Relaxed surfaces of La2Sn2O7 (Fd-3m)

Miller indices refer to the conventional cell with roughly a = 10.7 Å. A slab's termination, or an adsorbate's site, needn't be the most stable one. Unless it was free, the lattice is the bulk crystal's, which may come from another functional.

A (111) slab with La4O7 beyond the crystal's formula (La22O70Sn18), relaxed in r2SCAN:
110
Lattice="7.5858 0 0 0 13.139 0 0 0 30.1351" pbc="T T F"
O 3.575 10.824 7.95
O 5.69 1.405 7.985
O 4.066 4.196 8.022
O 1.943 7.98 7.999
O 0.261 10.82 7.985
O 1.904 1.114 8.117
O 5.711 7.667 8.121
La 0.016 0.016 8.812
La 3.837 6.57 8.793
Sn 1.932 9.893 8.813
La 5.654 9.868 8.797
La 3.761 13.075 8.778
La 2.073 3.179 9.002
Sn 5.533 3.162 8.983
La 0.059 6.86 8.987
O 1.832 5.437 9.59
O 5.687 12.055 9.657
O 7.292 2.534 9.877
O 5.863 5.022 9.859
O 3.458 8.973 9.948
O 4.072 2.309 10.046
O 0.38 9.012 9.993
O 1.913 11.66 9.954
O 0.345 0.236 11.423
O 4.163 6.741 11.397
O 3.453 0.182 11.538
O 1.907 2.887 11.519
O 7.25 6.799 11.481
O 5.693 9.46 11.478
La 1.91 5.486 11.93
Sn 5.716 5.464 11.936
La 5.674 12.041 11.935
Sn 0.001 2.208 11.961
Sn 0.007 8.795 12.002
Sn 3.799 8.753 11.958
Sn 1.889 12.049 11.971
Sn 3.783 2.156 12.054
O 4.156 4.175 12.43
O 5.703 1.504 12.469
O 7.258 4.192 12.471
O 1.905 8.046 12.471
O 3.431 10.734 12.488
O 0.333 10.778 12.502
O 0.357 1.999 14.004
O 5.696 5.882 13.99
O 4.143 8.546 14.003
O 7.251 8.574 14.03
O 1.894 12.45 14.014
O 3.471 2.002 14.061
O 1.907 5.476 14.268
O 5.679 12.043 14.295
Sn 1.896 1.095 15.068
La 5.689 1.095 15.068
La 0.014 4.38 15.073
La 3.811 4.391 15.062
La 1.896 7.664 15.068
Sn 5.689 7.664 15.068
La 3.779 10.949 15.062
La 7.568 10.938 15.073
O 5.7 3.285 15.84
O 1.885 9.853 15.868
O 0.322 0.188 16.074
O 3.436 0.191 16.131
O 1.899 2.879 16.121
O 4.128 6.755 16.105
O 7.236 6.783 16.132
O 5.682 9.447 16.146
O 0.362 4.595 17.648
O 3.46 4.551 17.633
O 5.675 0.686 17.666
O 1.888 7.282 17.664
O 4.121 11.137 17.664
O 7.223 11.154 17.705
Sn 0.01 0.034 18.081
Sn 3.786 6.534 18.134
Sn 1.904 3.279 18.164
La 5.704 3.288 18.2
Sn 7.58 6.575 18.178
La 1.883 9.842 18.205
Sn 5.663 9.865 18.2
Sn 3.792 13.121 18.174
O 0.34 2.008 18.597
O 1.886 12.442 18.616
O 3.448 1.953 18.712
O 5.685 5.869 18.658
O 4.129 8.529 18.654
O 7.216 8.587 18.738
O 3.413 6.317 20.143
O 7.306 13.02 20.089
O 1.88 3.669 20.181
O 0.335 6.356 20.187
O 5.515 10.307 20.276
O 4.087 12.795 20.258
O 5.692 3.274 20.478
O 1.961 9.892 20.545
La 3.733 8.469 21.148
La 1.72 12.15 21.134
Sn 5.846 12.167 21.152
La 3.777 2.173 21.323
Sn 1.861 5.435 21.322
La 5.725 5.461 21.338
La 7.541 8.759 21.342
La 0.032 2.254 21.357
O 1.888 1.076 22.018
O 5.668 7.662 22.014
O 3.532 4.509 22.15
O 1.849 7.349 22.136
O 7.313 11.132 22.113
O 5.688 0.785 22.15
O 0.218 4.505 22.185

A (111) slab with La4O7 beyond the crystal's formula (La22O70Sn18, net moment 2 μB), relaxed in r2SCAN:
110
Lattice="7.5858 0 0 0 13.139 0 0 0 30.1351" pbc="T T F"
O 5.668 1.422 7.981
O 4.045 4.206 8.011
O 1.949 7.961 7.985
O 3.603 10.809 7.97
O 0.354 10.851 7.952
O 1.892 1.126 8.115
O 5.71 7.682 8.123
La 3.84 6.555 8.78
Sn 2.025 9.821 8.843
La 3.738 13.059 8.756
La 7.548 0.165 8.863
La 5.588 9.839 8.89
La 2.087 3.198 8.997
Sn 5.514 3.179 8.976
La 0.076 6.876 8.967
O 1.835 5.444 9.596
O 5.699 12.061 9.646
O 7.282 2.537 9.882
O 5.864 5.025 9.857
O 1.821 11.623 9.915
O 4.066 2.314 10.044
O 3.503 8.949 9.984
O 0.381 9.049 9.974
O 0.339 0.25 11.421
O 4.164 6.736 11.418
O 3.431 0.171 11.495
O 1.902 2.89 11.521
O 7.253 6.811 11.469
O 5.699 9.464 11.498
La 1.913 5.491 11.93
Sn 5.72 5.467 11.931
La 5.668 12.048 11.937
Sn 3.775 2.152 12.047
Sn 7.582 2.22 11.971
Sn 3.81 8.743 11.984
Sn 0.014 8.8 11.998
Sn 1.873 12.043 11.956
O 4.163 4.167 12.43
O 5.696 1.496 12.463
O 7.259 4.199 12.476
O 1.906 8.051 12.472
O 3.424 10.736 12.468
O 0.326 10.784 12.506
O 0.351 2.003 14.009
O 5.697 5.884 13.988
O 4.138 8.554 14.018
O 7.251 8.576 14.029
O 1.891 12.457 14.003
O 3.469 1.994 14.055
O 1.911 5.475 14.27
O 5.674 12.045 14.291
Sn 1.896 1.095 15.068
La 5.689 1.095 15.068
La 0.021 4.376 15.077
La 3.818 4.394 15.056
La 1.896 7.664 15.068
Sn 5.689 7.664 15.068
La 7.561 10.935 15.079
La 3.772 10.953 15.058
O 5.705 3.284 15.844
O 1.882 9.854 15.865
O 0.324 0.195 16.08
O 3.442 0.187 16.126
O 1.902 2.872 16.132
O 4.128 6.753 16.106
O 7.24 6.775 16.118
O 5.682 9.445 16.147
O 3.467 4.545 17.629
O 5.683 0.694 17.672
O 0.369 4.593 17.667
O 1.887 7.278 17.663
O 4.12 11.13 17.659
O 7.216 11.162 17.705
Sn 0.018 0.038 18.088
Sn 3.779 6.529 18.138
Sn 1.92 3.286 18.18
La 5.711 3.281 18.198
Sn 7.569 6.586 18.151
La 1.88 9.838 18.205
Sn 5.659 9.861 18.204
Sn 3.796 13.109 18.164
O 0.362 2.018 18.641
O 5.679 5.865 18.637
O 1.891 12.439 18.614
O 3.454 1.939 18.714
O 4.126 8.518 18.666
O 7.214 8.593 18.717
O 7.312 13.015 20.091
O 1.972 3.706 20.22
O 3.412 6.28 20.161
O 0.29 6.38 20.151
O 5.515 10.303 20.278
O 4.097 12.792 20.253
O 5.679 3.268 20.489
O 1.958 9.885 20.539
La 1.706 12.131 21.139
La 5.791 5.49 21.245
La 3.717 8.453 21.168
Sn 5.865 12.15 21.16
La 3.831 2.025 21.272
Sn 1.768 5.508 21.292
La 0.055 2.269 21.379
La 7.539 8.773 21.355
O 1.901 1.064 22.02
O 5.669 7.647 22.013
O 7.333 11.123 22.124
O 5.71 0.768 22.154
O 0.19 4.519 22.166
O 3.439 4.478 22.183
O 1.844 7.368 22.151

A (111) slab with Sn4O7 beyond the crystal's formula (La18O70Sn22), relaxed in r2SCAN:
110
Lattice="7.5858 0 0 0 13.139 0 0 0 32.1139" pbc="T T F"
O 5.108 3.613 8.667
O 0.361 0.245 9.38
O 3.53 0.304 9.411
O 1.912 2.924 9.384
O 4.097 6.704 9.384
O 7.159 6.665 9.427
O 5.674 9.449 9.381
La 5.688 12.096 9.648
La 1.859 5.452 9.726
Sn 3.899 2.381 9.856
Sn 5.561 5.29 9.855
Sn 3.853 8.673 9.924
Sn 7.483 8.659 9.926
Sn 1.946 12.182 9.929
Sn 0.096 2.184 9.995
O 0.376 10.753 10.122
O 3.456 10.758 10.118
O 1.873 8.061 10.162
O 5.765 1.459 10.375
O 7.28 4.153 10.403
O 3.856 4.324 10.72
O 3.497 1.949 11.92
O 5.714 5.857 11.921
O 4.104 8.57 11.94
O 7.25 8.584 11.946
O 5.692 12.021 11.942
O 1.91 12.42 11.948
O 0.373 1.988 11.992
O 1.793 5.556 12.058
La 5.67 1.095 12.902
La 7.54 4.421 12.935
La 3.826 10.954 12.947
La 7.583 10.979 12.919
Sn 1.937 1.107 13.005
La 3.715 4.399 13.007
Sn 5.679 7.636 12.971
La 1.875 7.656 12.976
O 5.66 3.27 13.734
O 1.899 9.888 13.694
O 0.362 0.185 14.02
O 3.479 0.178 14.016
O 4.117 6.757 14.014
O 7.237 6.775 14.027
O 5.688 9.467 13.979
O 1.917 2.889 14.058
O 1.893 7.262 15.544
O 7.241 11.149 15.52
O 4.146 11.153 15.528
O 5.69 0.701 15.565
O 0.336 4.575 15.575
O 3.447 4.578 15.641
Sn 5.699 9.85 16.025
Sn 0 0 16.057
Sn 3.793 0 16.057
Sn 1.887 3.289 16.089
La 5.692 3.26 16.06
Sn 0 6.57 16.057
Sn 3.793 6.57 16.057
La 1.894 9.879 16.054
O 4.139 8.561 16.473
O 7.25 8.564 16.539
O 1.896 12.438 16.549
O 0.345 1.99 16.594
O 3.44 1.986 16.586
O 5.692 5.877 16.57
O 1.898 3.672 18.135
O 0.349 6.364 18.087
O 3.469 6.382 18.1
O 5.669 10.25 18.056
O 4.107 12.961 18.097
O 7.223 12.954 18.094
O 5.687 3.251 18.42
O 1.926 9.869 18.38
Sn 1.906 5.503 19.143
La 5.71 5.483 19.137
La 3.871 8.74 19.107
Sn 5.649 12.032 19.109
La 0.003 2.16 19.195
La 3.759 2.185 19.167
La 0.045 8.718 19.179
La 1.916 12.044 19.212
O 5.793 7.583 20.056
O 7.213 11.151 20.122
O 5.676 0.719 20.166
O 1.894 1.118 20.172
O 0.336 4.555 20.168
O 3.482 4.569 20.174
O 1.872 7.282 20.193
O 4.089 11.19 20.194
O 3.729 8.815 21.394
O 0.306 8.986 21.711
O 1.821 11.68 21.739
O 4.13 2.381 21.995
O 7.209 2.386 21.992
O 5.713 5.078 21.952
Sn 7.49 10.955 22.119
Sn 5.64 0.957 22.185
Sn 0.103 4.48 22.187
Sn 3.733 4.466 22.19
Sn 2.024 7.849 22.259
Sn 3.687 10.758 22.258
La 5.726 7.687 22.388
La 1.898 1.043 22.466
O 1.912 3.69 22.733
O 3.489 6.435 22.73
O 0.427 6.474 22.687
O 5.674 10.215 22.729
O 4.056 12.835 22.703
O 7.225 12.895 22.734
O 2.478 9.526 23.447

A (111) slab with La2O2 beyond the crystal's formula (La22O72Sn20, net moment 0.3 μB), relaxed in r2SCAN:
114
Lattice="7.5858 0 0 0 13.139 0 0 0 34.2214" pbc="T T F"
Sn 5.689 3.185 8.377
O 5.689 1.587 9.748
O 4.273 4.02 9.702
O 7.104 4.021 9.701
O 1.896 7.929 10.024
O 0.243 10.812 10.025
O 3.55 10.812 10.025
O 1.896 1.086 10.135
O 5.689 7.676 10.166
La 1.897 3.196 10.894
La 0.009 6.69 10.894
La 3.783 6.69 10.894
Sn 1.896 9.841 10.85
La 5.689 9.853 10.881
La 0.065 13.077 10.885
La 3.728 13.077 10.885
Sn 5.689 3.276 11.147
O 1.896 5.405 11.618
O 5.689 12.105 11.68
O 4.1 2.384 12.009
O 7.279 2.384 12.009
O 5.689 5.094 12
O 0.349 8.956 11.994
O 3.444 8.956 11.994
O 1.896 11.645 11.991
O 0.347 0.195 13.51
O 3.446 0.195 13.511
O 1.896 2.877 13.507
O 4.132 6.771 13.501
O 7.247 6.771 13.501
O 5.689 9.467 13.51
Sn 0.013 2.178 14.042
Sn 3.78 2.178 14.042
La 1.896 5.47 13.965
Sn 5.689 5.49 14.027
Sn 0.003 8.767 14.014
Sn 3.79 8.767 14.014
Sn 1.896 12.037 14.018
La 5.689 12.044 13.987
O 5.689 1.496 14.512
O 4.137 4.18 14.506
O 7.242 4.18 14.506
O 1.896 8.059 14.519
O 0.343 10.753 14.527
O 3.45 10.753 14.527
O 0.345 1.992 16.067
O 3.448 1.992 16.067
O 5.689 5.874 16.058
O 4.138 8.56 16.056
O 7.24 8.56 16.056
O 1.896 12.446 16.058
O 1.896 5.474 16.307
O 5.689 12.045 16.334
Sn 1.896 1.095 17.111
La 5.689 1.095 17.111
La 0.002 4.386 17.113
La 3.791 4.386 17.113
La 1.896 7.664 17.111
Sn 5.689 7.664 17.111
La 0.002 10.943 17.108
La 3.791 10.943 17.108
O 5.689 3.284 17.888
O 1.896 9.855 17.914
O 0.345 0.198 18.154
O 3.448 0.198 18.154
O 1.897 2.883 18.164
O 4.139 6.769 18.165
O 7.24 6.769 18.165
O 5.689 9.455 18.163
O 5.689 0.694 19.71
O 0.343 4.576 19.694
O 3.45 4.576 19.694
O 1.897 7.27 19.703
O 4.137 11.149 19.715
O 7.242 11.149 19.715
Sn 0.013 0.012 20.179
Sn 3.78 0.012 20.179
Sn 1.896 3.292 20.204
La 5.689 3.285 20.234
Sn 0.003 6.562 20.207
Sn 3.79 6.562 20.207
Sn 5.689 9.839 20.194
La 1.896 9.859 20.256
O 0.347 1.994 20.711
O 3.446 1.994 20.711
O 5.689 5.862 20.711
O 4.132 8.557 20.721
O 7.247 8.558 20.721
O 1.896 12.452 20.715
O 1.896 3.684 22.231
O 0.349 6.373 22.228
O 3.444 6.373 22.228
O 5.69 10.235 22.221
O 4.1 12.945 22.212
O 7.279 12.945 22.212
O 5.689 3.224 22.541
O 1.897 9.924 22.603
Sn 5.689 12.053 23.074
La 0.065 2.252 23.337
La 3.728 2.252 23.337
La 5.689 5.476 23.34
La 0.01 8.639 23.327
La 3.783 8.639 23.327
La 1.896 12.132 23.328
Sn 1.897 5.488 23.371
O 1.896 1.104 24.087
O 5.689 7.653 24.055
O 0.243 4.517 24.197
O 3.55 4.517 24.197
O 1.897 7.4 24.198
O 5.69 0.603 24.473
O 4.274 11.308 24.52
O 7.105 11.309 24.52
Sn 5.69 12.144 25.844

A (111) slab with La3SnO6 beyond the crystal's formula (La11O34Sn9, net moment 1 μB), relaxed in r2SCAN:
54
Lattice="7.5858 0 0 -3.7929 6.5695 0 0 0 30.1351" pbc="T T F"
O 1.937 1.329 8.007
O 3.611 4.228 8.007
O 5.684 1.098 8.129
La -3.792 6.569 8.774
Sn 2.017 3.215 8.867
La 3.792 0.149 8.968
La 5.56 3.211 8.968
O -1.825 5.433 9.637
O 0.304 2.509 9.888
O 1.772 5.052 9.888
O 3.485 2.368 10.022
O 7.23 0.205 11.389
O 4.128 0.214 11.508
O 5.671 2.887 11.508
Sn -0.002 2.203 11.94
La -1.906 5.48 11.944
Sn 1.884 5.47 11.94
Sn 3.791 2.191 12.046
O 1.883 1.492 12.462
O 0.34 4.183 12.478
O 3.443 4.193 12.462
O -0.357 1.988 13.993
O 1.893 5.885 13.993
O 4.114 2.005 14.056
O -1.898 5.475 14.285
La 1.896 1.095 15.068
Sn 5.689 1.095 15.068
La 0 4.38 15.068
La 3.793 4.38 15.068
O 1.898 3.284 15.85
O 4.15 0.202 16.142
O 7.265 0.185 16.079
O 5.693 2.875 16.142
O 1.91 0.698 17.673
O -0.34 4.576 17.657
O 4.143 4.566 17.673
Sn -3.791 6.568 18.089
Sn -1.884 3.289 18.195
La 1.906 3.279 18.191
Sn 0.002 6.557 18.195
O -0.335 1.975 18.627
O 1.915 5.872 18.627
O 4.149 1.985 18.746
O -3.485 6.392 20.113
O -1.772 3.708 20.247
O -0.304 6.25 20.247
O 1.825 3.326 20.498
La 0.001 2.041 21.167
La 2.026 5.548 21.167
Sn -2.017 5.544 21.268
La 3.792 2.191 21.361
O 5.695 1.092 22.006
O 1.856 0.861 22.128
O 3.975 4.532 22.128

A (111) slab with La4O7 beyond the crystal's formula (La22O70Sn18), relaxed in r2SCAN:
110
Lattice="7.5858 0 0 0 13.139 0 0 0 30.1351" pbc="T T F"
O 7.385 4.29 7.788
O 3.531 10.756 7.921
O 1.908 7.925 7.988
O 0.239 10.817 8.001
O 5.661 7.631 8.125
O 1.843 1.082 8.16
O 3.993 4.077 8.201
O 5.461 1.455 8.269
La 1.77 3.306 8.671
Sn 5.834 3.4 8.695
La 3.679 12.971 8.692
La 0.003 6.621 8.792
Sn 1.895 9.832 8.808
La 5.67 9.805 8.793
La 7.552 0.014 8.897
La 3.81 6.562 8.886
O 5.636 12.006 9.648
O 1.859 5.458 9.661
O 7.258 2.475 9.944
O 5.752 5.051 9.958
O 3.438 8.949 9.963
O 0.347 8.965 9.95
O 1.89 11.639 9.952
O 3.459 0.298 11.374
O 1.998 2.852 11.374
O 0.329 0.217 11.458
O 4.149 6.751 11.485
O 7.262 6.772 11.489
O 5.691 9.462 11.488
Sn 0.025 2.214 11.933
La 1.905 5.488 11.923
La 5.663 12.021 11.91
Sn 1.893 12.057 11.94
Sn 5.726 5.47 11.959
Sn 0.007 8.763 11.957
Sn 3.794 8.763 11.965
Sn 3.755 2.167 12.141
O 5.677 1.529 12.437
O 4.174 4.14 12.426
O 7.298 4.183 12.485
O 1.903 8.074 12.493
O 0.345 10.764 12.489
O 3.456 10.786 12.458
O 0.381 1.995 13.97
O 5.679 5.857 14.012
O 4.141 8.577 14.017
O 7.238 8.558 14.011
O 1.949 12.485 13.97
O 3.472 2.011 14.112
O 1.923 5.462 14.297
O 5.671 12.062 14.281
La 7.56 10.898 15.004
Sn 1.896 1.095 15.068
La 5.689 1.095 15.068
La 0.015 4.38 15.071
La 3.819 4.431 15.131
La 1.896 7.664 15.068
Sn 5.689 7.664 15.068
La 3.778 10.949 15.064
O 1.87 9.867 15.838
O 5.707 3.267 15.854
O 0.321 0.179 16.024
O 4.14 6.771 16.124
O 7.237 6.752 16.118
O 5.7 9.472 16.123
O 3.412 0.195 16.165
O 1.843 2.843 16.165
O 3.448 4.565 17.646
O 1.89 7.255 17.642
O 4.081 11.146 17.65
O 5.701 0.661 17.698
O 0.337 4.543 17.677
O 7.205 11.189 17.709
Sn 0.037 0.023 17.994
Sn 1.9 3.272 18.195
La 5.716 3.308 18.226
Sn 3.786 6.565 18.178
Sn 7.584 6.565 18.17
La 1.888 9.841 18.212
Sn 5.653 9.859 18.176
Sn 3.768 13.115 18.202
O 5.688 5.866 18.647
O 4.116 8.557 18.646
O 7.229 8.578 18.65
O 3.464 1.973 18.677
O 0.334 1.891 18.761
O 1.795 12.476 18.761
O 1.903 3.69 20.183
O 0.355 6.38 20.172
O 3.446 6.364 20.185
O 5.627 10.278 20.177
O 4.12 12.853 20.191
O 5.743 3.323 20.487
O 1.934 9.871 20.474
La 3.827 2.176 21.238
La 7.569 8.767 21.249
Sn 1.898 5.497 21.327
La 5.709 5.523 21.342
La 3.79 8.708 21.343
La 0.114 2.358 21.443
Sn 5.545 11.929 21.441
La 2.023 12.023 21.464
O 5.917 0.735 21.866
O 7.386 11.252 21.934
O 1.95 1.107 21.975
O 5.717 7.698 22.01
O 3.554 4.512 22.134
O 1.885 7.404 22.147
O 0.262 4.573 22.214
O 3.994 11.039 22.347

A (111) slab with La4O7 beyond the crystal's formula (La22O70Sn18, net moment 2 μB), relaxed in r2SCAN:
110
Lattice="7.5858 0 0 0 13.139 0 0 0 30.1351" pbc="T T F"
O 7.379 4.29 7.778
O 3.539 10.738 7.942
O 0.299 10.808 7.946
O 1.922 7.891 7.988
O 3.983 4.11 8.147
O 5.661 7.639 8.125
O 1.819 1.086 8.16
O 5.421 1.473 8.309
La 1.786 3.328 8.636
Sn 5.811 3.427 8.686
La 3.641 12.951 8.7
La 0.024 6.642 8.771
Sn 1.975 9.75 8.839
La 3.808 6.534 8.857
La 5.591 9.768 8.877
La 7.482 0.169 8.955
O 5.652 12.002 9.637
O 1.856 5.448 9.663
O 7.264 2.495 9.946
O 0.33 9.034 9.931
O 1.817 11.603 9.927
O 5.74 5.049 9.961
O 3.478 8.926 9.998
O 3.446 0.285 11.355
O 2.002 2.852 11.377
O 0.325 0.232 11.459
O 4.147 6.744 11.51
O 7.264 6.789 11.47
O 5.689 9.465 11.509
Sn 0.029 2.232 11.939
La 1.91 5.49 11.917
Sn 1.879 12.048 11.927
La 5.658 12.019 11.914
Sn 5.73 5.476 11.953
Sn 3.8 8.749 11.994
Sn 0.009 8.773 11.951
Sn 3.755 2.161 12.135
O 5.677 1.523 12.425
O 4.183 4.132 12.429
O 3.448 10.784 12.443
O 7.303 4.195 12.49
O 1.899 8.08 12.49
O 0.334 10.772 12.498
O 0.378 2.001 13.973
O 5.684 5.86 14.009
O 4.133 8.581 14.033
O 7.235 8.562 14.01
O 1.946 12.49 13.962
O 3.474 2.004 14.108
O 1.927 5.462 14.296
O 5.665 12.063 14.279
La 7.551 10.894 15.015
Sn 1.896 1.095 15.068
La 5.689 1.095 15.068
La 0.024 4.377 15.071
La 3.828 4.434 15.12
La 1.896 7.664 15.068
Sn 5.689 7.664 15.068
La 3.769 10.952 15.064
O 1.866 9.867 15.839
O 5.713 3.266 15.856
O 0.319 0.186 16.027
O 7.246 6.748 16.102
O 4.144 6.767 16.126
O 5.695 9.469 16.126
O 3.415 0.189 16.162
O 1.847 2.839 16.173
O 3.459 4.557 17.637
O 1.894 7.249 17.645
O 4.075 11.134 17.645
O 5.702 0.667 17.71
O 0.345 4.544 17.692
O 7.195 11.197 17.706
Sn 0.038 0.029 18
Sn 7.579 6.579 18.141
Sn 1.914 3.281 18.208
La 5.721 3.31 18.221
Sn 3.784 6.556 18.184
La 1.882 9.839 18.218
Sn 5.649 9.853 18.182
Sn 3.764 13.097 18.196
O 5.69 5.864 18.626
O 7.231 8.585 18.626
O 3.468 1.957 18.676
O 4.115 8.54 18.665
O 0.347 1.904 18.78
O 1.791 12.477 18.758
O 0.315 6.403 20.138
O 1.976 3.726 20.209
O 3.463 6.295 20.204
O 5.639 10.28 20.174
O 4.115 12.834 20.189
O 5.727 3.327 20.498
O 1.937 9.881 20.472
La 3.897 2.021 21.18
Sn 1.818 5.579 21.296
La 5.788 5.561 21.258
La 7.571 8.795 21.278
La 0.152 2.378 21.435
La 3.769 8.686 21.364
Sn 5.567 11.902 21.45
La 2.007 12 21.499
O 5.958 0.717 21.826
O 1.974 1.104 21.975
O 5.718 7.69 22.01
O 7.395 11.218 21.988
O 1.871 7.438 22.147
O 3.494 4.521 22.189
O 0.254 4.591 22.194
O 4 11.039 22.357

A (111) slab with La4O3 beyond the crystal's formula (La22O66Sn18, net moment 2 μB), relaxed in r2SCAN:
106
Lattice="7.5858 0 0 0 13.139 0 0 0 30.1351" pbc="T T F"
O 5.689 1.383 7.985
O 4.035 4.254 8.002
O 7.344 4.254 8.002
O 1.896 1.137 8.125
O 5.689 7.623 8.134
Sn 1.896 9.978 8.748
La 1.896 3.319 8.782
Sn 5.689 3.275 8.793
La 3.823 0.229 8.927
La 7.556 0.229 8.927
La 3.947 6.39 8.96
La 7.432 6.39 8.96
La 5.689 9.68 9.041
O 1.896 5.568 9.639
O 5.689 11.969 9.575
O 0.368 8.933 9.889
O 3.424 8.933 9.889
O 1.896 11.719 9.863
O 4.155 2.406 9.989
O 7.223 2.406 9.989
O 5.689 5.047 10.02
O 0.336 0.21 11.474
O 3.457 0.21 11.474
O 1.896 2.908 11.49
O 4.15 6.75 11.485
O 7.228 6.75 11.485
O 5.689 9.426 11.461
Sn 1.896 12.049 11.93
La 5.689 12.064 11.918
Sn 0 2.21 11.995
Sn 3.793 2.21 11.995
La 1.896 5.448 11.972
Sn 5.689 5.46 12.045
Sn 0.027 8.742 11.951
Sn 3.766 8.742 11.951
O 0.349 10.744 12.415
O 3.444 10.744 12.415
O 5.689 1.494 12.493
O 4.129 4.191 12.527
O 7.25 4.191 12.527
O 1.896 8.034 12.473
O 0.346 2 14.032
O 3.446 2 14.032
O 4.134 8.552 13.993
O 7.245 8.552 13.993
O 1.896 12.443 13.98
O 5.689 5.862 14.063
O 5.689 12.046 14.25
O 1.896 5.469 14.308
La 0.007 10.952 15.022
La 3.786 10.952 15.022
Sn 1.896 1.095 15.068
La 5.689 1.095 15.068
La 0.007 4.377 15.114
La 3.786 4.377 15.114
La 1.896 7.664 15.068
Sn 5.689 7.664 15.068
O 1.896 9.859 15.827
O 5.689 3.283 15.885
O 0.346 0.189 16.104
O 3.446 0.189 16.104
O 4.134 6.777 16.142
O 7.245 6.777 16.142
O 5.689 9.467 16.072
O 1.896 2.886 16.155
O 5.689 0.696 17.642
O 4.129 11.137 17.608
O 7.25 11.137 17.608
O 0.349 4.585 17.72
O 3.444 4.585 17.72
O 1.896 7.294 17.662
Sn 5.689 9.868 18.09
Sn 0 13.118 18.14
Sn 3.793 13.118 18.14
Sn 1.896 3.279 18.205
La 5.689 3.265 18.217
Sn 0.027 6.587 18.184
Sn 3.766 6.587 18.184
La 1.896 9.881 18.163
O 4.15 8.579 18.65
O 7.228 8.579 18.65
O 1.896 12.421 18.645
O 0.336 1.98 18.661
O 3.457 1.98 18.661
O 5.689 5.903 18.674
O 5.689 10.282 20.115
O 4.155 12.923 20.146
O 7.223 12.923 20.146
O 0.368 6.396 20.247
O 3.424 6.396 20.247
O 1.896 3.61 20.272
O 1.896 9.761 20.496
O 5.689 3.36 20.56
La 5.689 5.649 21.094
La 3.823 1.961 21.208
La 7.556 1.961 21.208
La 3.947 8.939 21.175
La 7.432 8.939 21.175
Sn 5.689 12.054 21.342
Sn 1.896 5.35 21.387
La 1.896 12.01 21.353
O 1.896 1.053 22.011
O 5.689 7.706 22.001
O 4.035 11.075 22.134
O 7.344 11.075 22.134
O 5.689 0.806 22.15

A (111) slab with Sn6O9 beyond the crystal's formula (La18O72Sn24), relaxed in r2SCAN:
114
Lattice="7.5858 0 0 0 13.139 0 0 0 34.2214" pbc="T T F"
Sn 0.403 10.719 7.701
O 7.36 9.367 8.975
O 1.322 11.917 8.954
O 5.359 0.862 10.485
O 0.012 4.771 10.475
O 1.616 7.474 10.513
O 3.844 11.303 10.521
O 2.209 0.936 10.615
O 5.985 7.466 10.611
La 0.035 2.145 10.728
La 3.831 8.762 10.723
Sn 0.01 8.755 10.857
Sn 1.913 12.039 10.852
Sn 3.803 2.109 11.049
Sn 1.836 5.526 11.038
Sn 5.764 5.504 11.055
Sn 5.633 12.061 11.091
O 2.259 3.505 11.287
O 5.362 3.468 11.266
O 3.798 6.118 11.322
O 1.587 10.042 11.399
O 7.56 12.743 11.422
O 6.05 10.078 11.467
O 0.005 2.208 13.03
O 1.57 5.65 13.047
O 0.012 8.352 12.958
O 3.81 8.727 13.026
O 2.243 12.246 12.958
O 3.815 1.828 13.061
O 6.024 5.627 13.064
O 5.355 12.254 13.077
La 1.903 9.855 13.89
La 0.027 0.006 13.965
La 1.879 3.282 14.021
La 5.715 3.264 14.049
La 3.793 6.589 14.022
La 5.697 9.821 13.969
Sn 0.007 6.592 14.06
Sn 3.769 13.127 14.072
O 0.011 10.945 14.745
O 3.793 4.378 14.779
O 2.211 0.9 15.07
O 5.343 0.901 15.088
O 0.012 4.777 15.084
O 1.571 7.486 15.069
O 6.025 7.484 15.07
O 3.769 11.319 15.072
O 0.003 0.39 16.618
O 1.547 3.082 16.603
O 6.045 3.089 16.605
O 3.797 6.975 16.602
O 2.227 9.654 16.634
O 5.353 9.654 16.619
Sn 1.896 1.095 17.111
Sn 5.689 1.095 17.111
Sn 0.005 4.394 17.121
La 3.779 4.387 17.137
Sn 1.896 7.664 17.111
Sn 5.689 7.664 17.111
La 0.014 10.942 17.084
Sn 3.788 10.935 17.101
O 3.79 1.8 17.603
O 1.565 5.675 17.587
O 6.025 5.675 17.602
O 7.582 8.354 17.62
O 2.246 12.247 17.618
O 5.334 12.24 17.616
O 6.036 1.289 19.133
O 0.024 4.01 19.15
O 3.78 10.552 19.138
O 1.582 1.29 19.151
O 2.222 7.843 19.153
O 5.353 7.845 19.151
O 0 10.951 19.442
O 3.782 4.384 19.477
Sn 0.024 2.202 20.15
La 0 8.74 20.199
Sn 3.786 8.737 20.161
La 1.914 12.047 20.2
La 5.664 12.065 20.172
La 3.766 2.184 20.256
La 1.89 5.474 20.332
La 5.682 5.508 20.253
O 6.023 3.074 21.144
O 7.564 0.362 21.161
O 7.569 6.602 21.196
O 2.223 9.678 21.175
O 5.355 9.702 21.157
O 3.788 13.121 21.192
O 1.55 3.083 21.264
O 3.781 6.976 21.263
O 3.819 2.586 22.799
O 2.206 5.287 22.822
O 5.329 5.251 22.754
O 7.581 9.211 22.9
O 1.534 11.824 22.934
O 6.017 11.861 22.955
Sn 5.745 3.268 23.13
Sn 7.576 0.081 23.172
Sn 1.957 9.803 23.183
Sn 5.615 9.825 23.166
Sn 1.88 3.29 23.369
Sn 3.783 6.574 23.364
La 3.758 0.045 23.493
La 7.547 6.567 23.499
O 1.584 1.254 23.607
O 5.393 7.863 23.61
O 6.02 1.328 23.736
O 7.534 4.025 23.7
O 2.177 7.855 23.709
O 3.781 10.558 23.747
O 4.018 5.962 25.246
O 2.471 3.412 25.267
Sn 3.389 4.609 26.52
